Relaxed structures from a DFT study of these cases:
- Mo(CO)6 adsorbed on a full inhibitor layer of butylphosphonic acid (bound by BuPO3H2 + OH* → PC4H10O3* + H2O; 3.4 per nm²) on amorphous SiO2 with 4.1 OH per nm²
- the reaction [C4H10O3P]* + Mo(CO)6 → [C4H10O3P]Mo(CO)5* + CO at a full inhibitor layer of butylphosphonic acid (bound by BuPO3H2 + OH* → PC4H10O3* + H2O; 3.4 per nm²) on amorphous SiO2 with 4.1 OH per nm²
- the reaction Mo(CO)6 → Mo(CO)5* + CO at a full inhibitor layer of butylphosphonic acid (bound by BuPO3H2 + OH* → PC4H10O3* + H2O; 3.4 per nm²) on amorphous SiO2 with 4.1 OH per nm²
- Mo(CO)6 adsorbed on a full inhibitor layer of butylphosphonic acid (bound by BuPO3H2 + OH* → PC4H10O3* + H2O; 3.4 per nm²), less one molecule per cell, on amorphous SiO2 with 4.1 OH per nm²
- the reaction [C4H10O3P]* + Mo(CO)6 → [C4H10O3P]Mo(CO)5* + CO at a full inhibitor layer of butylphosphonic acid (bound by BuPO3H2 + OH* → PC4H10O3* + H2O; 3.4 per nm²), less one molecule per cell, on amorphous SiO2 with 4.1 OH per nm²
- the reaction Mo(CO)6 → Mo(CO)5* + CO at a full inhibitor layer of butylphosphonic acid (bound by BuPO3H2 + OH* → PC4H10O3* + H2O; 3.4 per nm²), less one molecule per cell, on amorphous SiO2 with 4.1 OH per nm²

They can include metastable forms and reference structures, such as a clean host or a free molecule. Learned potentials proposed many of the starting structures, and made any amorphous part.

A slab (C26H57MoO76P5Si29), relaxed in r2SCAN+rVV10 with the first 34 atoms held:
194
Lattice="12.0481 0 0 -0.1842 12.0409 0 0 0 32.5" pbc="T T F"
H 6.495 8.504 6
H 1.397 2.37 6.221
H 5.891 4.253 6.189
H 11.44 11.547 6.236
O 0.269 11.591 6.618
O 0.771 2.226 6.933
O 8.161 3.645 7.092
H 10.633 4.226 7.212
Si 6.606 3.958 7.436
Si 6.571 8.685 7.449
Si 0.771 0.764 7.654
O 7.192 10.182 7.744
H 2.94 4.14 7.884
Si 9.444 3.98 8.027
O 5.941 2.668 8.148
O 7.549 7.546 8.092
O 5.076 8.57 8.086
O 2.237 0.405 8.21
O 6.488 5.182 8.481
O 9.145 0.083 8.704
O 11.695 0.874 8.784
O 9.067 5.368 8.81
O 3.884 10.753 8.875
O 9.703 2.679 8.951
Si 7.654 6.183 8.968
Si 7.948 10.878 9.001
Si 3.326 0.06 9.347
Si 10.2 1.178 9.301
Si 4.285 9.267 9.312
O 8.806 9.659 9.647
O 2.968 8.441 9.835
O 6.863 11.426 10.101
O 5.329 9.28 10.562
O 2.308 11.819 10.685
Si 2.998 4.297 9.332
O 3.015 5.893 9.466
O 4.474 1.162 9.662
Si 5.359 2.518 9.665
O 4.363 3.738 9.992
O 1.778 3.62 10.161
O 7.311 6.47 10.514
Si 2.853 7.025 10.573
O 6.523 2.651 10.801
O 10.33 1.086 10.902
Si 9.196 9.484 11.213
O 1.404 6.805 11.272
O 10.684 10.025 11.433
O 11.722 3.244 11.589
O 4.131 7.035 11.584
Si 1.285 3.317 11.679
O 9.026 7.972 11.742
Si 7.103 11.486 11.713
O 9.042 3.155 11.796
Si 4.989 8.39 11.924
O 7.924 0.872 12.041
Si 10.446 2.321 11.959
Si 7.595 2.446 12.001
Si 7.69 7.075 11.954
Si 2.007 0.314 12.122
O 8.175 10.363 12.098
O 2.001 1.947 12.213
O 0.307 11.877 12.28
O 6.432 7.953 12.516
O 1.663 4.593 12.65
Si 1.118 6.131 12.72
Si 11.459 10.623 12.712
O 5.867 11.324 12.759
O 4.015 9.249 12.892
O 8.053 5.895 12.983
O 0.366 9.395 13.164
O 11.621 6.191 13.252
O 2.718 11.608 13.251
O 10.742 1.738 13.422
O 7.057 2.783 13.504
O 1.872 7.158 13.747
H 4.513 5.071 13.83
O 10.443 11.181 13.845
Si 3.344 10.282 13.948
O 5.128 5.768 14.09
Si 1.113 8.511 14.286
Si 5.895 11.353 14.402
Si 10.281 0.603 14.486
O 9.277 4.147 14.542
Si 8.532 5.556 14.479
O 8.727 0.94 14.729
Si 7.419 1.873 14.821
Si 11.253 6.549 14.812
O 2.263 9.481 14.87
O 7.082 10.363 14.9
O 6.207 0.805 14.98
O 9.641 6.685 14.992
O 4.501 10.768 14.952
O -0.076 7.952 15.251
H 9.725 3.888 15.409
O 7.225 5.722 15.455
P 5.651 5.589 15.581
O 11.943 5.414 15.73
O 11.171 0.861 15.813
H 3.062 6.964 15.946
H 5.357 7.924 15.864
H 8.715 8.078 15.876
O 7.513 2.798 16.144
O 5.173 4.334 16.192
H 11.493 10.353 16.152
O 7.934 8.476 16.3
P 7.871 10.057 16.252
O 9.187 10.708 16.28
C 5.14 7.044 16.478
O 1.008 3.532 16.84
O 10.481 3.628 16.757
H 1.03 10.76 16.844
P 11.769 4.365 16.911
C 3.658 6.971 16.862
C -0.046 10.718 17.044
P 11.66 0.384 17.238
H 0.911 2.519 17.182
H 3.491 9.082 17.304
H 5.349 3.121 17.359
H 3.463 6.02 17.366
H 5.786 7.11 17.36
H 5.808 9.923 17.419
H 6.53 11.534 17.475
O 0.77 1.241 17.65
C 6.748 10.465 17.573
P 7.359 2.601 17.711
H 7.31 4.942 17.811
H 2.127 8.121 17.823
C 3.222 8.125 17.765
O 5.807 2.458 17.942
H -0.091 8.756 17.869
H 9.599 0.874 18.099
H 8.917 4.295 18.113
O 3.515 12.023 18.086
O 8.091 1.421 18.226
C 11.708 9.77 18.203
O 10.494 0.446 18.252
C 7.861 4.183 18.372
C 11.823 5.349 18.409
H 0.728 5.892 18.405
H 11.022 6.097 18.369
H 10.633 9.776 18.406
C 7.333 10.196 18.959
H 8.318 10.668 19.031
C 3.526 0.539 19.065
H 7.48 9.119 19.101
C 3.794 8.033 19.174
H 4.887 8.082 19.177
H 1.496 10.207 19.23
O 3.222 4.291 19.395
C 0.434 10.085 19.475
H 0.403 3.686 19.621
H 3.507 7.092 19.649
H 10.73 3.977 19.671
C 11.702 4.482 19.663
H 7.451 6.506 19.743
H 3.434 8.848 19.805
C 3.214 3.283 19.935
C 7.628 4.368 19.868
H 5.427 10.329 19.947
H 0.092 11.044 19.87
H 6.333 11.832 19.87
H 9.083 5.939 20.031
C 6.43 10.758 20.048
H 6.572 4.205 20.106
H 0.649 8.044 20.157
C 8.036 5.77 20.309
H 8.192 3.619 20.432
C 0.268 9 20.527
C 1.191 1.324 20.806
H 11.262 8.859 20.78
O 0.053 1.269 20.872
Mo 3.243 1.468 20.898
C 11.879 5.286 20.946
H 0.829 5.741 20.948
H 11.169 6.121 20.951
C 5.254 1.684 21.227
H 0.805 9.235 21.448
C 6.968 10.502 21.447
O 6.353 1.832 21.503
H 7.061 9.43 21.639
H 7.955 10.954 21.572
C 3.14 11.646 21.745
C 7.854 5.999 21.801
H 6.806 5.884 22.09
H 8.173 7.001 22.095
H 10.714 3.956 22.201
C 11.691 4.445 22.2
O 3.198 10.593 22.187
H 6.312 10.918 22.213
H 0.399 3.66 22.265
H 8.437 5.28 22.382
C 2.985 2.35 22.722
H 11.767 5.053 23.102
O 2.847 2.832 23.75

A slab (C26H57MoO76P5Si29), relaxed in r2SCAN+rVV10 with the first 34 atoms held:
194
Lattice="12.0481 0 0 -0.1842 12.0409 0 0 0 32.5" pbc="T T F"
H 6.495 8.504 6
H 1.397 2.37 6.221
H 5.891 4.253 6.189
H 11.44 11.547 6.236
O 0.269 11.591 6.618
O 0.771 2.226 6.933
O 8.161 3.645 7.092
H 10.633 4.226 7.212
Si 6.606 3.958 7.436
Si 6.571 8.685 7.449
Si 0.771 0.764 7.654
O 7.192 10.182 7.744
H 2.94 4.14 7.884
Si 9.444 3.98 8.027
O 5.941 2.668 8.148
O 7.549 7.546 8.092
O 5.076 8.57 8.086
O 2.237 0.405 8.21
O 6.488 5.182 8.481
O 9.145 0.083 8.704
O 11.695 0.874 8.784
O 9.067 5.368 8.81
O 3.884 10.753 8.875
O 9.703 2.679 8.951
Si 7.654 6.183 8.968
Si 7.948 10.878 9.001
Si 3.326 0.06 9.347
Si 10.2 1.178 9.301
Si 4.285 9.267 9.312
O 8.806 9.659 9.647
O 2.968 8.441 9.835
O 6.863 11.426 10.101
O 5.329 9.28 10.562
O 2.308 11.819 10.685
Si 2.999 4.297 9.332
O 3.016 5.893 9.465
O 4.474 1.161 9.662
Si 5.359 2.518 9.665
O 4.363 3.737 9.992
O 1.778 3.621 10.161
O 7.311 6.47 10.514
Si 2.853 7.025 10.573
O 6.523 2.651 10.801
O 10.33 1.086 10.902
Si 9.196 9.484 11.213
O 1.403 6.804 11.271
O 10.684 10.025 11.431
O 11.722 3.243 11.59
O 4.131 7.036 11.585
Si 1.285 3.317 11.679
O 9.026 7.972 11.743
Si 7.102 11.486 11.713
O 9.043 3.154 11.796
Si 4.989 8.39 11.924
O 7.924 0.871 12.042
Si 10.447 2.32 11.96
Si 7.595 2.445 12.002
Si 7.69 7.075 11.954
Si 2.007 0.315 12.122
O 8.175 10.362 12.098
O 2.002 1.948 12.213
O 0.307 11.878 12.279
O 6.432 7.953 12.516
O 1.664 4.593 12.65
Si 1.118 6.131 12.719
Si 11.46 10.624 12.709
O 5.867 11.324 12.76
O 4.015 9.25 12.892
O 8.053 5.894 12.981
O 0.367 9.396 13.159
O 11.621 6.19 13.251
O 2.718 11.609 13.251
O 10.742 1.737 13.424
O 7.057 2.781 13.505
O 1.871 7.158 13.745
H 4.493 5.087 13.838
O 10.444 11.181 13.842
Si 3.344 10.283 13.948
O 5.133 5.765 14.089
Si 1.113 8.512 14.283
Si 5.895 11.352 14.403
Si 10.282 0.601 14.487
O 9.278 4.145 14.54
Si 8.531 5.553 14.477
O 8.728 0.94 14.731
Si 7.419 1.872 14.822
Si 11.253 6.55 14.81
O 2.262 9.482 14.869
O 7.081 10.361 14.9
O 6.208 0.804 14.981
O 9.64 6.683 14.99
O 4.501 10.768 14.952
O -0.078 7.954 15.247
H 9.725 3.887 15.407
O 7.225 5.715 15.454
P 5.652 5.586 15.581
O 11.943 5.417 15.731
O 11.173 0.858 15.814
H 3.072 6.979 15.931
H 5.373 7.922 15.87
H 8.72 8.07 15.861
O 7.511 2.799 16.144
H 11.517 10.356 16.144
O 5.169 4.332 16.192
P 7.88 10.05 16.244
O 7.941 8.47 16.287
O 9.197 10.699 16.264
C 5.145 7.041 16.48
O 1.006 3.528 16.826
O 10.479 3.633 16.758
P 11.77 4.366 16.909
C 3.66 6.979 16.852
H 1.039 10.763 16.866
C -0.039 10.717 17.047
P 11.658 0.381 17.241
H 0.909 2.522 17.177
H 3.517 9.09 17.3
H 5.344 3.117 17.358
H 3.452 6.029 17.352
H 5.785 7.1 17.366
H 5.83 9.909 17.435
H 6.549 11.522 17.488
C 6.77 10.453 17.578
O 0.761 1.243 17.66
P 7.355 2.602 17.711
H 7.263 4.94 17.841
H 2.131 8.149 17.795
C 3.226 8.136 17.753
O 5.803 2.454 17.94
H -0.068 8.752 17.864
H 9.596 0.874 18.099
H 8.894 4.322 18.076
O 3.523 11.973 18.09
O 10.485 0.431 18.249
O 8.09 1.424 18.227
C 11.698 9.758 18.194
C 7.851 4.186 18.371
C 11.834 5.343 18.411
H 0.742 5.879 18.408
H 11.037 6.095 18.375
H 10.617 9.74 18.361
C 7.379 10.178 18.953
H 8.357 10.665 19.015
C 3.533 0.497 19.064
H 7.545 9.102 19.08
C 3.775 8.029 19.17
H 4.869 8.061 19.189
H 1.437 10.248 19.286
O 3.225 4.242 19.356
C 0.372 10.084 19.494
H 0.411 3.674 19.616
H 3.467 7.09 19.637
H 10.738 3.963 19.662
C 11.71 4.469 19.66
H 7.406 6.479 19.808
H 3.418 8.846 19.799
C 3.225 3.242 19.91
C 7.672 4.349 19.877
H -0.017 11.024 19.889
H 6.35 11.783 19.889
H 9.075 5.974 19.97
H 5.491 10.253 19.985
C 6.483 10.712 20.062
H 6.633 4.153 20.157
H 0.662 8.048 20.17
C 8.058 5.758 20.317
H 8.28 3.61 20.409
C 0.213 8.979 20.527
H 11.204 8.779 20.724
C 1.2 1.304 20.8
O 0.062 1.259 20.866
Mo 3.254 1.438 20.89
C 11.881 5.266 20.949
H 0.82 5.742 20.946
H 11.152 6.083 20.967
C 5.267 1.651 21.209
C 7.063 10.472 21.447
O 6.368 1.796 21.482
H 0.688 9.234 21.475
H 7.208 9.403 21.631
H 8.033 10.965 21.552
C 3.148 11.616 21.742
C 7.974 5.954 21.823
H 8.261 6.967 22.111
H 10.771 3.876 22.191
C 11.725 4.408 22.196
H 6.958 5.779 22.186
O 3.201 10.561 22.179
H 6.408 10.855 22.231
H 0.466 3.657 22.257
H 8.635 5.259 22.344
C 3.004 2.336 22.708
H 11.772 5.012 23.103
O 2.879 2.831 23.732

A slab (C20H57O70P5Si29), relaxed in r2SCAN+rVV10 with the first 34 atoms held:
181
Lattice="12.0481 0 0 -0.1842 12.0409 0 0 0 30" pbc="T T F"
H 6.495 8.504 6
H 1.397 2.37 6.221
H 5.891 4.253 6.189
H 11.44 11.547 6.236
O 0.269 11.591 6.618
O 0.771 2.226 6.933
O 8.161 3.645 7.092
H 10.633 4.226 7.212
Si 6.606 3.958 7.436
Si 6.571 8.685 7.449
Si 0.771 0.764 7.654
O 7.192 10.182 7.744
H 2.94 4.14 7.884
Si 9.444 3.98 8.027
O 5.941 2.668 8.148
O 7.549 7.546 8.092
O 5.076 8.57 8.086
O 2.237 0.405 8.21
O 6.488 5.182 8.481
O 9.145 0.083 8.704
O 11.695 0.874 8.784
O 9.067 5.368 8.81
O 3.884 10.753 8.875
O 9.703 2.679 8.951
Si 7.654 6.183 8.968
Si 7.948 10.878 9.001
Si 3.326 0.06 9.346
Si 10.2 1.178 9.301
Si 4.285 9.267 9.312
O 8.806 9.659 9.647
O 2.968 8.441 9.835
O 6.863 11.426 10.101
O 5.329 9.28 10.562
O 2.308 11.819 10.685
Si 2.997 4.299 9.332
O 3.011 5.895 9.471
O 4.474 1.162 9.662
Si 5.358 2.52 9.664
O 4.362 3.74 9.991
O 1.778 3.621 10.161
O 7.311 6.472 10.514
Si 2.851 7.027 10.579
O 6.523 2.657 10.798
O 10.331 1.085 10.901
Si 9.201 9.483 11.212
O 1.405 6.808 11.284
O 10.691 10.02 11.428
O 11.723 3.246 11.588
O 4.131 7.038 11.588
Si 1.286 3.32 11.68
O 9.026 7.973 11.742
Si 7.107 11.484 11.713
O 9.046 3.155 11.79
Si 4.988 8.393 11.926
O 7.921 0.874 12.033
Si 10.449 2.322 11.956
Si 7.598 2.449 11.994
Si 7.688 7.078 11.955
Si 2.008 0.317 12.122
O 8.186 10.367 12.098
O 2.002 1.95 12.212
O 0.308 11.879 12.279
O 6.432 7.958 12.518
O 1.664 4.594 12.653
Si 1.122 6.132 12.732
Si 11.467 10.618 12.706
O 5.881 11.312 12.769
O 4.016 9.254 12.893
O 8.045 5.9 12.986
O 0.386 9.396 13.146
O 11.627 6.19 13.271
O 2.721 11.614 13.25
O 10.75 1.733 13.416
O 7.065 2.785 13.499
H 4.562 5.006 13.841
O 1.875 7.159 13.76
O 10.45 11.166 13.844
Si 3.347 10.289 13.949
O 5.138 5.733 14.109
Si 1.118 8.519 14.284
Si 5.904 11.35 14.411
Si 10.291 0.594 14.476
O 9.296 4.161 14.521
Si 8.538 5.562 14.479
O 8.734 0.926 14.707
Si 7.432 1.867 14.808
Si 11.248 6.571 14.823
O 2.266 9.489 14.873
O 7.081 10.363 14.937
O 6.216 0.807 14.974
O 9.634 6.706 14.988
O 4.503 10.773 14.955
O -0.083 7.98 15.245
H 9.744 3.886 15.386
O 7.242 5.709 15.472
P 5.67 5.56 15.598
O 11.184 0.844 15.798
O 11.929 5.469 15.782
H 3.071 6.928 15.949
H 5.357 7.896 15.868
H 8.71 8.099 15.899
O 7.544 2.791 16.131
O 5.205 4.306 16.219
H 11.425 10.319 16.246
P 7.861 10.075 16.299
O 9.166 10.75 16.34
O 7.944 8.495 16.351
C 5.147 7.017 16.486
O 1.021 3.506 16.69
O 10.489 3.607 16.711
H 1.008 10.709 16.83
P 11.788 4.325 16.874
C 3.665 6.934 16.866
H 0.975 2.491 17.068
C -0.055 10.717 17.086
P 11.719 0.408 17.218
H 3.484 9.038 17.322
H 5.358 3.001 17.362
H 3.473 5.977 17.361
H 5.792 7.092 17.368
H 5.813 9.88 17.488
H 6.467 11.523 17.506
O 0.873 1.235 17.55
C 6.729 10.466 17.62
P 7.387 2.528 17.687
H 2.124 8.067 17.834
C 3.218 8.077 17.777
O 5.842 2.334 17.909
H 7.2 4.848 17.995
H -0.124 8.812 18.039
H 9.657 0.878 18.074
H 8.874 4.294 18.067
O 8.141 1.345 18.161
O 10.598 0.581 18.273
C 11.73 9.855 18.319
C 7.861 4.086 18.419
C 11.877 5.177 18.448
H 0.77 5.737 18.47
H 11.061 5.907 18.498
H 10.669 9.915 18.578
C 7.351 10.246 19
H 8.326 10.741 19.033
C 3.79 7.979 19.186
H 4.882 8.038 19.191
H 7.528 9.176 19.159
H 1.588 10.264 19.218
H 0.526 3.418 19.484
C 0.538 10.215 19.526
H 10.846 3.657 19.58
C 11.804 4.187 19.612
H 3.51 7.03 19.652
H 3.42 8.784 19.822
C 7.789 4.107 19.944
H 0.277 11.22 19.874
H 6.346 11.877 19.947
H 9.074 5.823 20.084
H 7.367 6.209 20.095
H 5.476 10.357 20.054
C 6.474 10.803 20.114
H 6.794 3.801 20.282
H 0.671 8.207 20.334
H 8.495 3.378 20.354
C 8.107 5.499 20.484
C 0.374 9.21 20.658
C -0.068 4.857 20.969
H 0.893 5.383 20.989
H 11.381 9.154 20.985
H 11.21 5.626 21.102
H 0.982 9.472 21.525
C 7.075 10.553 21.489
H 8.063 11.012 21.569
H 7.191 9.483 21.679
H 0.655 3.1 22.004
C 8.133 5.555 22.004
H 10.96 3.323 22.11
C 11.917 3.851 22.109
H 6.45 10.966 22.283
H 8.893 4.881 22.406
H 7.171 5.256 22.424
H 8.356 6.561 22.363
H -0.013 4.334 23.079

A slab (C26H57MoO76P5Si29), relaxed in r2SCAN+rVV10 with the first 34 atoms held:
194
Lattice="12.0481 0 0 -0.1842 12.0409 0 0 0 32.5" pbc="T T F"
H 6.495 8.504 6
H 1.397 2.37 6.221
H 5.891 4.253 6.189
H 11.44 11.547 6.236
O 0.269 11.591 6.618
O 0.771 2.226 6.933
O 8.161 3.645 7.092
H 10.633 4.226 7.212
Si 6.606 3.958 7.436
Si 6.571 8.685 7.449
Si 0.771 0.764 7.654
O 7.192 10.182 7.744
H 2.94 4.14 7.884
Si 9.444 3.98 8.027
O 5.941 2.668 8.148
O 7.549 7.546 8.092
O 5.076 8.57 8.086
O 2.237 0.405 8.21
O 6.488 5.182 8.481
O 9.145 0.083 8.704
O 11.695 0.874 8.784
O 9.067 5.368 8.81
O 3.884 10.753 8.875
O 9.703 2.679 8.951
Si 7.654 6.183 8.968
Si 7.948 10.878 9.001
Si 3.326 0.06 9.347
Si 10.2 1.178 9.301
Si 4.285 9.267 9.312
O 8.806 9.659 9.647
O 2.968 8.441 9.835
O 6.863 11.426 10.101
O 5.329 9.28 10.562
O 2.308 11.819 10.685
Si 3.016 4.292 9.333
O 3.069 5.89 9.481
O 4.479 1.155 9.659
Si 5.374 2.508 9.675
O 4.375 3.728 9.995
O 1.785 3.629 10.155
O 7.297 6.5 10.495
Si 2.85 7.024 10.573
O 6.528 2.624 10.819
O 10.345 1.087 10.905
O 1.39 6.796 11.233
Si 9.183 9.506 11.212
O 10.65 10.109 11.422
O 11.723 3.239 11.573
O 4.126 7.051 11.621
Si 1.286 3.319 11.671
O 9.061 7.988 11.715
Si 7.084 11.49 11.723
O 9.039 3.136 11.811
Si 7.755 7.052 11.929
Si 5.04 8.396 11.931
O 7.955 0.852 12.021
Si 10.45 2.325 11.962
Si 7.592 2.421 12.037
Si 2.018 0.325 12.121
O 8.126 10.332 12.109
O 2.011 1.954 12.201
O 0.316 11.897 12.319
O 6.462 7.886 12.52
O 1.631 4.604 12.633
H 4.909 5.673 12.675
Si 1.059 6.127 12.68
Si 11.448 10.651 12.704
O 8.245 5.843 12.843
O 5.854 11.371 12.795
O 4.123 9.247 12.952
O 5.536 5.096 13.144
O 0.303 9.392 13.144
O 11.562 6.216 13.188
O 2.766 11.575 13.183
O 10.788 1.751 13.436
O 7.071 2.713 13.544
O 1.816 7.161 13.692
Si 3.344 10.272 13.937
O 10.415 11.189 13.861
H 3.896 6.813 14.305
Si 1.054 8.494 14.257
Si 8.543 5.45 14.378
Si 5.873 11.375 14.443
Si 10.272 0.652 14.489
O 9.252 4.026 14.487
O 8.707 0.898 14.694
P 5.557 5.211 14.728
Si 11.201 6.524 14.772
O 2.235 9.455 14.791
Si 7.423 1.877 14.918
H 9.67 9.983 14.86
O 6.945 10.239 14.891
O 9.605 6.538 15.009
O 4.434 10.838 15.005
O 6.22 0.79 15.067
O 7.066 5.6 15.098
C 4.515 6.609 15.179
O 11.912 7.938 15.213
H 5.133 7.497 15.345
O 1.565 0.633 15.377
H 9.713 3.847 15.379
O 5.135 3.949 15.37
O 9.193 9.34 15.427
O -0.054 5.376 15.6
O 11.028 0.658 15.905
P 7.906 9.919 16.118
C 2.231 0.121 16.16
O 7.628 2.763 16.246
H 3.262 5.272 16.321
H 2.724 6.938 16.325
C 3.613 6.306 16.385
H 7.203 7.655 16.36
O 10.433 3.714 16.691
O 0.934 3.49 16.81
P 11.74 4.412 16.838
H 5.521 3.925 16.941
C 7.241 8.534 17.008
O 8.105 11.109 16.961
H 0.696 2.607 17.29
H 6.213 8.801 17.271
H 10.629 10.216 17.315
Mo 3.493 11.449 17.376
P 11.107 0.554 17.49
C 2.67 9.62 17.54
C 3.93 1.438 17.568
H 8.991 0.266 17.734
H 5.323 6.104 17.666
C 4.323 6.538 17.712
H 0.245 10.685 17.673
O 3.735 2.54 17.793
P 7.125 2.781 17.787
O 6.066 3.941 17.776
O 2.002 8.705 17.771
H 4.462 7.615 17.858
C 11.247 10.887 17.916
O 9.695 0.907 18.038
O 0.113 1.454 18.016
H 9.04 7.866 17.994
H 0.539 6.238 18.081
O 6.665 1.444 18.191
C 11.832 5.469 18.279
C 8.06 8.268 18.277
H 10.866 5.981 18.375
C 5.152 10.988 18.532
H 8.573 4.512 18.56
H 9.296 2.915 18.723
H 3.421 4.876 18.751
H 7.225 6.338 18.772
H 8.243 9.218 18.788
C 8.379 3.479 18.857
C 3.583 5.944 18.898
H 2.612 6.426 19.036
C 2.526 11.717 19.027
C 7.366 7.316 19.244
O 5.995 10.725 19.253
H 1.101 4.22 19.431
H 10.917 8.537 19.443
C 10.988 10.692 19.418
H 6.364 7.7 19.461
C 0.128 4.703 19.558
H 9.917 10.81 19.613
H 11.453 3.897 19.719
H 0.467 9.204 19.705
H 4.153 6.07 19.822
C 11.459 9.344 19.951
H 11.494 11.486 19.975
O 1.97 11.835 20.032
C 7.894 3.382 20.311
H 9.165 6.818 20.348
H 7.484 2.382 20.484
H 7.072 4.087 20.481
C 8.149 7.172 20.539
H 0.847 6.454 20.575
O 3.751 8.944 20.618
C 0.164 5.621 20.772
H 11.224 6.072 20.914
H 9.805 2.894 21.143
H 9.469 4.614 21.113
H 8.228 8.134 21.051
H 7.673 6.465 21.221
C 2.837 8.592 21.175
C 9.017 3.636 21.309
C 11.267 9.248 21.457
H 10.219 9.394 21.732
H 11.586 8.279 21.843
H 1.587 4.467 21.925
C 0.587 4.892 22.038
H 11.853 10.017 21.965
H 11.951 4.071 22.264
C 8.54 3.569 22.752
H 7.762 4.312 22.945
H 0.603 5.564 22.898
H 8.118 2.587 22.976
H 9.356 3.751 23.453

A slab (C25H57MoO75P5Si29), relaxed in r2SCAN+rVV10 with the first 34 atoms held:
192
Lattice="12.0481 0 0 -0.1842 12.0409 0 0 0 32.5" pbc="T T F"
H 6.495 8.504 6
H 1.397 2.37 6.221
H 5.891 4.253 6.189
H 11.44 11.547 6.236
O 0.269 11.591 6.618
O 0.771 2.226 6.933
O 8.161 3.645 7.092
H 10.633 4.226 7.212
Si 6.606 3.958 7.436
Si 6.571 8.685 7.449
Si 0.771 0.764 7.654
O 7.192 10.182 7.744
H 2.94 4.14 7.884
Si 9.444 3.98 8.027
O 5.941 2.668 8.148
O 7.549 7.546 8.092
O 5.076 8.57 8.086
O 2.237 0.405 8.21
O 6.488 5.182 8.481
O 9.145 0.083 8.704
O 11.695 0.874 8.784
O 9.067 5.368 8.81
O 3.884 10.753 8.875
O 9.703 2.679 8.951
Si 7.654 6.183 8.968
Si 7.948 10.878 9.001
Si 3.326 0.06 9.347
Si 10.2 1.178 9.301
Si 4.285 9.267 9.312
O 8.806 9.659 9.647
O 2.968 8.441 9.835
O 6.863 11.426 10.101
O 5.329 9.28 10.562
O 2.308 11.819 10.685
Si 3.019 4.295 9.332
O 3.077 5.893 9.479
O 4.48 1.154 9.659
Si 5.375 2.507 9.678
O 4.375 3.727 9.996
O 1.783 3.64 10.153
O 7.295 6.501 10.494
Si 2.852 7.024 10.571
O 6.523 2.623 10.831
O 10.336 1.087 10.905
O 1.39 6.795 11.226
Si 9.183 9.501 11.21
O 10.652 10.102 11.407
O 11.719 3.24 11.56
O 4.124 7.052 11.623
Si 1.281 3.325 11.667
O 9.057 7.985 11.72
Si 7.084 11.487 11.725
O 9.033 3.139 11.814
Si 7.75 7.048 11.93
Si 5.036 8.399 11.932
O 7.948 0.85 12.033
Si 10.445 2.33 11.955
Si 7.589 2.421 12.05
Si 2.015 0.332 12.117
O 8.131 10.332 12.109
O 2.011 1.961 12.194
O 0.308 11.914 12.303
O 6.458 7.884 12.522
O 1.615 4.608 12.634
H 4.905 5.674 12.685
Si 1.047 6.133 12.673
Si 11.453 10.656 12.682
O 8.228 5.83 12.841
O 5.856 11.355 12.796
O 4.115 9.251 12.949
O 0.328 9.409 13.111
O 5.512 5.08 13.159
O 11.546 6.235 13.165
O 2.756 11.58 13.184
O 10.782 1.762 13.43
O 7.089 2.714 13.565
O 1.803 7.165 13.689
O 10.414 11.191 13.836
Si 3.338 10.277 13.936
Si 1.049 8.508 14.24
H 3.871 6.803 14.308
Si 8.528 5.462 14.383
Si 5.87 11.364 14.446
Si 10.283 0.651 14.475
O 9.246 4.043 14.535
O 8.722 0.886 14.718
P 5.543 5.215 14.742
Si 11.18 6.558 14.745
O 2.231 9.458 14.789
Si 7.432 1.865 14.936
H 9.654 10.031 14.858
O 6.941 10.226 14.901
O 9.584 6.575 14.98
O 4.426 10.84 15.006
O 6.227 0.78 15.058
O 7.051 5.615 15.101
C 4.499 6.615 15.181
O 11.885 7.976 15.18
O 1.604 0.788 15.33
H 5.115 7.507 15.328
H 9.686 3.91 15.443
O 5.133 3.958 15.4
O 9.213 9.4 15.466
O -0.065 5.419 15.576
O 11.077 0.644 15.872
C 2.209 0.219 16.123
P 7.889 9.913 16.139
O 7.625 2.728 16.281
H 2.719 6.962 16.337
H 7.208 7.639 16.306
H 3.258 5.294 16.357
C 3.608 6.33 16.399
O 10.384 3.9 16.795
O 0.877 3.554 16.854
P 11.73 4.534 16.872
H 5.533 3.938 16.971
C 7.276 8.486 16.99
O 8.012 11.083 17.025
H 0.603 2.672 17.324
H 6.264 8.736 17.32
H 10.626 10.25 17.358
Mo 3.401 11.481 17.386
P 11.056 0.595 17.465
C 2.563 9.657 17.535
H 8.942 0.22 17.602
C 3.875 1.469 17.594
H 5.327 6.136 17.668
C 4.333 6.587 17.713
O 3.693 2.573 17.822
P 7.056 2.694 17.807
O 6.084 3.93 17.803
H 4.49 7.667 17.822
H 9.138 7.813 17.845
O 1.899 8.739 17.764
H 0.211 10.763 17.788
O 9.603 0.931 17.889
O 0.013 1.532 18.023
H 0.736 6.294 18.038
C 11.199 10.953 17.968
O 6.478 1.372 18.091
C 8.158 8.152 18.201
C 11.922 5.654 18.251
H 11.039 6.304 18.278
H 9.285 3.133 18.5
H 7.319 6.192 18.496
C 5.021 10.955 18.56
H 3.407 4.982 18.823
H 8.327 9.062 18.786
C 3.599 6.051 18.929
C 8.314 3.208 18.98
C 2.4 11.775 19.011
H 2.647 6.564 19.064
C 7.528 7.088 19.09
H 8.138 4.262 19.2
O 5.855 10.64 19.273
H 6.559 7.455 19.444
H 0.952 4.283 19.508
H 10.871 8.654 19.54
C 10.86 10.808 19.459
C 0.061 4.916 19.577
H 9.777 10.9 19.59
H 11.266 4.24 19.746
H 4.186 6.197 19.839
H 9.345 6.275 19.949
H 0.369 9.393 19.908
H 8.177 1.304 19.982
H 11.312 11.636 20.013
O 1.826 11.919 20.002
C 11.339 9.495 20.065
C 8.264 2.358 20.255
C 8.406 6.728 20.278
H 10.387 2.318 20.517
H 1.002 6.583 20.561
H 7.362 2.597 20.831
C 0.199 5.865 20.761
H 7.91 6.012 20.936
H 11.332 6.456 20.86
H 8.654 7.612 20.872
C 9.502 2.554 21.119
H 9.59 3.611 21.401
C 11.026 9.432 21.553
H 9.953 9.541 21.734
H 1.405 4.547 21.989
H 11.347 8.488 21.997
H 9.439 0.625 22.096
C 0.479 5.123 22.061
H 11.532 10.241 22.085
H 11.722 4.424 22.294
C 9.487 1.683 22.366
H 0.578 5.813 22.901
H 10.383 1.832 22.971
H 8.619 1.903 22.992
